Relaxed crystal structures

Tl2PbMo2O8 (R-3m), relaxed in r2SCAN:
{"group": "R-3m", "cell": {"a": 6.05, "c": 21.601}, "sites": [["Tl", "6c", 0, 0, 0.1922], ["Pb", "3a", 0, 0, 0], ["Mo", "6c", 0, 0, 0.3948], ["O", "6c", 0, 0, 0.314], ["O", "18h", 0.1612, 0.8388, 0.5794]]}

Tl2MoO4 (Fddd), relaxed in r2SCAN:
{"group": "Fddd", "origin": 2, "cell": {"a": 7.303, "b": 14.547, "c": 10.799}, "sites": [["Mo", "8a", 0.125, 0.125, 0.125], ["Tl", "16g", 0.125, 0.125, 0.4543], ["O", "32h", 0.9865, 0.0565, 0.2233]]}

PbMoO4 (Cmcm), relaxed in r2SCAN:
{"group": "Cmcm", "cell": {"a": 7.639, "b": 6.894, "c": 7.745}, "sites": [["Mo", "4c", 0, 0.134, 0.25], ["Pb", "4c", 0, 0.6178, 0.25], ["O", "8g", 0.1858, 0.9808, 0.25], ["O", "8f", 0, 0.2917, 0.0694]]}
